Relaxed structures from a DFT study of HF adsorbed on AlN(0001), with OH on three in four of the top Al atoms and H2O on the rest

They can include metastable forms and reference structures, such as a clean host or a free molecule. Learned potentials proposed many of the starting structures, and made any amorphous part.

A slab (Al48FH25N48O12), relaxed in r2SCAN+rVV10 with the first 57 atoms held:
134
Lattice="10.7517 0 0 -5.3759 9.3113 0 0 0 28" pbc="T T F"
H 1.787 0.009 5.001
H -0.886 1.552 5
H 1.787 3.095 5.001
H 7.163 3.113 5
H 4.49 4.656 5.001
H 1.786 6.216 5.001
H 7.163 6.199 5.001
H -0.886 7.76 5.001
H 1.787 9.302 5.001
N 7.169 0.002 6.023
N 4.48 1.552 6.023
N 9.854 1.552 6.022
N 1.793 3.105 6.023
N 7.169 3.102 6.023
N -0.896 4.656 6.023
N 4.478 4.656 6.023
N -3.583 6.209 6.023
N 1.793 6.206 6.023
N -0.898 7.76 6.023
N 4.48 7.759 6.023
N -3.583 9.31 6.023
Al 3.62 0.064 6.588
Al 0.896 1.552 6.617
Al 6.199 1.552 6.587
Al 3.621 3.04 6.587
Al -1.756 3.167 6.588
Al 0.823 4.655 6.587
Al 6.272 4.655 6.618
Al -1.755 6.144 6.587
Al 3.62 6.271 6.587
Al 0.896 7.76 6.617
Al 6.199 7.759 6.587
Al 3.621 9.248 6.588
N 3.584 0 8.482
N 8.96 0 8.482
N 0.896 1.552 8.482
N 6.272 1.552 8.482
N -1.792 3.104 8.482
N 3.584 3.104 8.482
N 0.896 4.656 8.482
N 6.272 4.656 8.482
N -1.792 6.207 8.482
N 3.584 6.207 8.482
N -4.48 7.759 8.482
N 0.896 7.759 8.482
Al 1.792 0 9.071
Al 7.168 0 9.071
Al -0.896 1.552 9.071
Al 4.48 1.552 9.071
Al 1.792 3.104 9.071
Al 7.168 3.104 9.071
Al -0.896 4.656 9.071
Al 4.48 4.656 9.071
Al -3.584 6.207 9.071
Al 1.792 6.207 9.071
Al -0.896 7.759 9.071
Al 4.48 7.759 9.071
N -0.89 4.648 10.948
N 7.17 6.201 10.943
N 4.482 7.752 10.948
N 1.777 0.015 10.955
N 4.485 1.548 10.953
N -0.893 1.554 10.956
N 1.793 3.102 10.962
N 7.165 3.107 10.951
N 4.483 4.653 10.95
N 1.788 6.216 10.954
N -0.898 7.764 10.952
N 1.792 9.308 10.957
Al 3.57 0.007 11.554
Al 0.886 1.565 11.596
Al 6.276 1.556 11.571
Al 3.593 3.099 11.57
Al 8.956 3.105 11.577
Al 0.898 4.661 11.572
Al 6.273 4.657 11.577
Al -1.788 6.195 11.551
Al 3.584 6.203 11.567
Al -4.476 7.752 11.553
Al 0.89 7.761 11.57
Al 3.594 9.305 11.558
N 3.543 0.001 13.435
N 3.609 3.086 13.449
N -1.774 6.192 13.416
N 3.58 6.196 13.445
N -4.464 7.747 13.422
N 3.595 9.288 13.431
N 6.285 1.545 13.46
N 0.879 1.582 13.51
N 8.949 3.104 13.451
N 0.915 4.671 13.452
N 6.274 4.665 13.452
N 0.868 7.773 13.467
Al 1.82 3.134 14.045
Al 4.495 7.734 14.047
Al -0.934 7.753 13.983
Al -3.62 9.308 14.024
Al 1.805 9.307 14.002
Al 4.487 1.52 14.069
Al 9.81 1.553 14.096
Al 7.165 3.119 14.091
Al -0.884 4.641 14.078
Al 4.491 4.654 14.06
Al -3.561 6.201 14.055
Al 1.795 6.224 14.07
O 4.463 1.148 15.785
O 9.469 1.352 15.803
O 6.98 3.215 15.827
O 2.026 3.267 15.82
O -0.906 4.545 15.806
O 4.406 4.659 15.825
O -3.348 6.33 15.809
O 1.808 6.508 15.811
O 4.703 7.731 15.804
O -1.217 7.784 15.802
O -3.911 9.135 15.82
O 2.007 9.123 15.827
H -2.088 7.267 16.008
H -4.726 8.513 15.973
H 8.253 0.264 16.081
H 2.917 3.587 16.084
H 2.018 8.136 16.051
H -1.234 8.729 16.112
H 5.201 4.289 16.239
H -3.051 5.495 16.2
H 4.807 6.848 16.185
H 5.12 1.583 16.339
H 7.742 2.916 16.336
H -0.216 4.986 16.309
H 2.436 5.994 16.33
H 1.354 0.606 16.458
H -0.69 1.684 16.494
H 1.527 2.566 16.621
F 1.013 1.777 17.284

A slab (Al48FH25N48O12), relaxed in r2SCAN+rVV10 with the first 57 atoms held:
134
Lattice="10.7517 0 0 -5.3759 9.3113 0 0 0 28" pbc="T T F"
H 1.787 0.009 5.001
H -0.886 1.552 5
H 1.787 3.095 5.001
H 7.163 3.113 5
H 4.49 4.656 5.001
H 1.786 6.216 5.001
H 7.163 6.199 5.001
H -0.886 7.76 5.001
H 1.787 9.302 5.001
N 7.169 0.002 6.023
N 4.48 1.552 6.023
N 9.854 1.552 6.022
N 1.793 3.105 6.023
N 7.169 3.102 6.023
N -0.896 4.656 6.023
N 4.478 4.656 6.023
N -3.583 6.209 6.023
N 1.793 6.206 6.023
N -0.898 7.76 6.023
N 4.48 7.759 6.023
N -3.583 9.31 6.023
Al 3.62 0.064 6.588
Al 0.896 1.552 6.617
Al 6.199 1.552 6.587
Al 3.621 3.04 6.587
Al -1.756 3.167 6.588
Al 0.823 4.655 6.587
Al 6.272 4.655 6.618
Al -1.755 6.144 6.587
Al 3.62 6.271 6.587
Al 0.896 7.76 6.617
Al 6.199 7.759 6.587
Al 3.621 9.248 6.588
N 3.584 0 8.482
N 8.96 0 8.482
N 0.896 1.552 8.482
N 6.272 1.552 8.482
N -1.792 3.104 8.482
N 3.584 3.104 8.482
N 0.896 4.656 8.482
N 6.272 4.656 8.482
N -1.792 6.207 8.482
N 3.584 6.207 8.482
N -4.48 7.759 8.482
N 0.896 7.759 8.482
Al 1.792 0 9.071
Al 7.168 0 9.071
Al -0.896 1.552 9.071
Al 4.48 1.552 9.071
Al 1.792 3.104 9.071
Al 7.168 3.104 9.071
Al -0.896 4.656 9.071
Al 4.48 4.656 9.071
Al -3.584 6.207 9.071
Al 1.792 6.207 9.071
Al -0.896 7.759 9.071
Al 4.48 7.759 9.071
N 1.784 0.005 10.947
N 1.801 3.101 10.95
N 7.17 6.2 10.947
N 4.487 1.553 10.953
N 9.847 1.554 10.952
N 7.158 3.107 10.952
N -0.887 4.649 10.951
N 4.482 4.659 10.954
N 1.793 6.209 10.954
N -0.897 7.76 10.951
N 4.481 7.763 10.955
N 1.792 9.305 10.962
Al 3.58 0.009 11.546
Al 0.887 1.563 11.551
Al 6.275 1.553 11.582
Al 3.595 3.104 11.582
Al 8.946 3.111 11.566
Al 0.907 4.65 11.574
Al 6.268 4.658 11.584
Al -1.789 6.195 11.556
Al 3.588 6.211 11.576
Al 0.893 7.752 11.566
Al 6.274 7.751 11.556
Al 3.586 9.31 11.578
N 3.558 0.005 13.424
N 0.868 1.562 13.42
N 8.932 3.116 13.442
N -1.773 6.189 13.432
N -4.462 7.752 13.432
N 8.959 0.005 13.48
N 6.284 1.536 13.471
N 3.611 3.096 13.464
N 0.926 4.639 13.456
N 6.267 4.672 13.459
N 3.589 6.227 13.454
N 0.87 7.744 13.451
Al 1.767 0.011 13.965
Al 9.836 1.579 14.019
Al -0.926 7.756 13.979
Al 1.778 9.284 14.037
Al 4.486 1.531 14.088
Al 1.816 3.078 14.073
Al 7.142 3.122 14.098
Al -0.876 4.639 14.055
Al 4.479 4.673 14.088
Al -3.568 6.203 14.066
Al 1.801 6.199 14.06
Al 4.501 7.761 14.086
O 1.544 0.088 15.795
O 4.444 1.149 15.805
O -0.897 1.812 15.821
O 1.835 2.736 15.796
O 6.911 3.264 15.819
O -0.817 4.427 15.799
O 4.36 4.804 15.83
O -3.371 6.368 15.817
O 1.791 6.354 15.815
O -1.21 7.795 15.798
O 4.705 7.987 15.823
O 1.707 8.98 15.814
H -0.78 2.803 16.002
H -2.072 7.287 16.023
H 1.78 8.004 16.043
H -4.699 8.923 16.034
H 1.552 1.056 16.068
H -1.21 8.747 16.103
H 2.602 3.064 16.278
H 5.086 4.361 16.29
H -0.092 4.866 16.259
H 7.519 5.524 16.268
H 2.534 5.915 16.252
H 4.89 7.176 16.312
H 5.102 1.569 16.367
H 7.518 0.304 16.55
H 9.115 1.487 16.51
H 7.321 2.672 16.468
F 8.066 1.237 17.292
